Relaxed surfaces of HfVO4 (P2/c)

Miller indices refer to the conventional cell with roughly a = 4.8 Å, b = 5.1 Å, c = 5.0 Å, beta = 97.0°. A slab's termination, or an adsorbate's site, needn't be the most stable one. Unless it was free, the lattice is the bulk crystal's, which may come from another functional.

A (010) slab with OH added as an adsorbate (1 H, 8 Hf, 33 O and 8 V atoms, net moment 1 μB), relaxed in r2SCAN with the first 30 atoms held:
50
Lattice="5.0007 0 0 1.1483 9.625 0 0 0 24.4226" pbc="T T F"
O 5.117 1.363 6.202
O 2.959 3.45 6.202
O 5.691 6.175 6.202
O 3.533 8.262 6.202
Hf 1.25 0 7.203
V 4.038 2.406 7.157
Hf 1.824 4.812 7.203
V 4.612 7.219 7.157
O 2.755 1.218 7.932
O 5.321 3.595 7.932
O 3.329 6.03 7.932
O 5.895 8.407 7.932
O 0.236 1.198 8.785
O 2.839 3.614 8.785
O 0.81 6.011 8.785
O 3.413 8.427 8.785
V 1.537 2.406 9.403
V 2.111 7.219 9.403
Hf 3.751 0 9.731
Hf 4.325 4.812 9.731
O 2.197 1.143 10.522
O 0.878 3.67 10.522
O 2.771 5.955 10.522
O 1.452 8.482 10.522
O 4.697 1.143 11.4
O 3.378 3.67 11.4
O 5.271 5.955 11.4
O 3.952 8.482 11.4
Hf 1.25 0 12.192
Hf 1.824 4.812 12.192
V 4.009 2.391 12.52
V 4.646 7.232 12.513
O 5.254 3.668 13.143
O 3.275 6.086 13.116
O 2.858 1.091 13.156
O 5.951 8.419 13.16
O 0.352 1.217 13.806
O 0.833 6.04 13.939
O 2.74 3.599 13.986
O 3.409 8.41 14.1
Hf 4.261 4.769 14.634
V 2.13 7.209 14.695
Hf 3.879 0.138 14.765
V 1.3 2.305 15.096
O 3.034 6.168 15.678
O 1.105 8.101 15.671
O 2.568 1.394 15.773
O 5.418 3.694 15.827
O 5.047 1.148 16.208
H 4.575 1.678 16.857

A (010) slab with OH added as an adsorbate (1 H, 8 Hf, 33 O and 8 V atoms, net moment 1 μB), relaxed in r2SCAN with the first 30 atoms held:
50
Lattice="5.0007 0 0 1.1483 9.625 0 0 0 24.4226" pbc="T T F"
O 5.117 1.363 6.202
O 2.959 3.45 6.202
O 5.691 6.175 6.202
O 3.533 8.262 6.202
Hf 1.25 0 7.203
V 4.038 2.406 7.157
Hf 1.824 4.812 7.203
V 4.612 7.219 7.157
O 2.755 1.218 7.932
O 5.321 3.595 7.932
O 3.329 6.03 7.932
O 5.895 8.407 7.932
O 0.236 1.198 8.785
O 2.839 3.614 8.785
O 0.81 6.011 8.785
O 3.413 8.427 8.785
V 1.537 2.406 9.403
V 2.111 7.219 9.403
Hf 3.751 0 9.731
Hf 4.325 4.812 9.731
O 2.197 1.143 10.522
O 0.878 3.67 10.522
O 2.771 5.955 10.522
O 1.452 8.482 10.522
O 4.697 1.143 11.4
O 3.378 3.67 11.4
O 5.271 5.955 11.4
O 3.952 8.482 11.4
Hf 1.25 0 12.192
Hf 1.824 4.812 12.192
V 3.996 2.389 12.53
V 4.659 7.254 12.511
O 5.349 3.58 13.115
O 3.294 6.08 13.118
O 5.946 8.401 13.149
O 2.657 1.233 13.174
O 2.816 3.661 13.909
O 3.454 8.384 13.937
O 0.198 1.194 14.042
O 0.889 5.992 14.001
V 1.562 2.364 14.676
Hf 4.394 4.702 14.69
V 2.258 7.114 14.675
Hf 4.86 9.572 14.91
O 1.429 8.193 15.612
O 2.696 1.643 15.679
O 0.468 3.474 15.705
O 3.177 6.109 15.688
O 4.262 8.945 16.653
H 4.7 8.323 17.235

A (010) slab (8 Hf, 32 O and 8 V atoms, net moment 2 μB), relaxed in r2SCAN with the first 30 atoms held:
48
Lattice="5.0007 0 0 1.1483 9.625 0 0 0 24.4226" pbc="T T F"
O 5.117 1.363 6.202
O 2.959 3.45 6.202
O 5.691 6.175 6.202
O 3.533 8.262 6.202
Hf 1.25 0 7.203
V 4.038 2.406 7.157
Hf 1.824 4.812 7.203
V 4.612 7.219 7.157
O 2.755 1.218 7.932
O 5.321 3.595 7.932
O 3.329 6.03 7.932
O 5.895 8.407 7.932
O 0.236 1.198 8.785
O 2.839 3.614 8.785
O 0.81 6.011 8.785
O 3.413 8.427 8.785
V 1.537 2.406 9.403
V 2.111 7.219 9.403
Hf 3.751 0 9.731
Hf 4.325 4.812 9.731
O 2.197 1.143 10.522
O 0.878 3.67 10.522
O 2.771 5.955 10.522
O 1.452 8.482 10.522
O 4.697 1.143 11.4
O 3.378 3.67 11.4
O 5.271 5.955 11.4
O 3.952 8.482 11.4
Hf 1.25 0 12.192
Hf 1.824 4.812 12.192
V 4.038 2.406 12.52
V 4.612 7.219 12.519
O 2.732 1.201 13.138
O 5.344 3.611 13.136
O 3.314 6.007 13.135
O 5.91 8.429 13.134
O 0.253 1.217 13.99
O 2.824 3.593 13.99
O 0.83 6.028 13.985
O 3.395 8.408 13.985
Hf 3.75 -0.001 14.719
Hf 4.329 4.81 14.72
V 1.54 2.404 14.76
V 2.114 7.217 14.766
O 2.618 1.363 15.721
O 0.461 3.447 15.719
O 3.197 6.173 15.721
O 1.029 8.263 15.72

A (010) slab (8 Hf, 32 O and 8 V atoms), relaxed in HSE06+D4 with the first 30 atoms held:
48
Lattice="5.0007 0 0 1.1483 9.625 0 0 0 24.4226" pbc="T T F"
O 5.117 1.363 6.202
O 2.959 3.45 6.202
O 5.691 6.175 6.202
O 3.533 8.262 6.202
Hf 1.25 0 7.203
V 4.038 2.406 7.157
Hf 1.824 4.812 7.203
V 4.612 7.219 7.157
O 2.755 1.218 7.932
O 5.321 3.595 7.932
O 3.329 6.03 7.932
O 5.895 8.407 7.932
O 0.236 1.198 8.785
O 2.839 3.614 8.785
O 0.81 6.011 8.785
O 3.413 8.427 8.785
V 1.537 2.406 9.403
V 2.111 7.219 9.403
Hf 3.751 0 9.731
Hf 4.325 4.812 9.731
O 2.197 1.143 10.522
O 0.878 3.67 10.522
O 2.771 5.955 10.522
O 1.452 8.482 10.522
O 4.697 1.143 11.4
O 3.378 3.67 11.4
O 5.271 5.955 11.4
O 3.952 8.482 11.4
Hf 1.25 0 12.192
Hf 1.824 4.812 12.192
V 4.038 2.406 12.496
V 4.612 7.219 12.496
O 2.754 1.195 13.112
O 5.322 3.618 13.112
O 3.328 6.007 13.112
O 5.896 8.43 13.112
O 0.261 1.217 13.955
O 2.813 3.595 13.955
O 0.835 6.03 13.955
O 3.387 8.408 13.955
Hf 3.751 0 14.679
V 1.537 2.406 14.747
Hf 4.325 4.812 14.679
V 2.111 7.219 14.747
O 2.606 1.359 15.68
O 0.469 3.454 15.68
O 3.18 6.171 15.68
O 1.043 8.266 15.68

A (010) slab with OH added as an adsorbate (1 H, 8 Hf, 33 O and 8 V atoms, net moment 1 μB), relaxed in HSE06+D4 with the first 30 atoms held:
50
Lattice="5.0007 0 0 1.1483 9.625 0 0 0 24.4226" pbc="T T F"
O 5.117 1.363 6.202
O 2.959 3.45 6.202
O 5.691 6.175 6.202
O 3.533 8.262 6.202
Hf 1.25 0 7.203
V 4.038 2.406 7.157
Hf 1.824 4.812 7.203
V 4.612 7.219 7.157
O 2.755 1.218 7.932
O 5.321 3.595 7.932
O 3.329 6.03 7.932
O 5.895 8.407 7.932
O 0.236 1.198 8.785
O 2.839 3.614 8.785
O 0.81 6.011 8.785
O 3.413 8.427 8.785
V 1.537 2.406 9.403
V 2.111 7.219 9.403
Hf 3.751 0 9.731
Hf 4.325 4.812 9.731
O 2.197 1.143 10.522
O 0.878 3.67 10.522
O 2.771 5.955 10.522
O 1.452 8.482 10.522
O 4.697 1.143 11.4
O 3.378 3.67 11.4
O 5.271 5.955 11.4
O 3.952 8.482 11.4
Hf 1.25 0 12.192
Hf 1.824 4.812 12.192
V 4.014 2.393 12.495
V 4.644 7.23 12.488
O 2.861 1.105 13.134
O 5.245 3.672 13.124
O 3.278 6.097 13.097
O 5.935 8.423 13.142
O 0.343 1.229 13.785
O 0.831 6.053 13.912
O 2.737 3.609 13.959
O 3.388 8.426 14.066
Hf 4.261 4.77 14.598
Hf 3.858 0.143 14.72
V 2.122 7.219 14.665
V 1.279 2.296 15.085
O 3.021 6.2 15.636
O 1.112 8.098 15.631
O 2.552 1.402 15.738
O 5.409 3.691 15.793
O 5.029 1.151 16.167
H 4.557 1.659 16.827
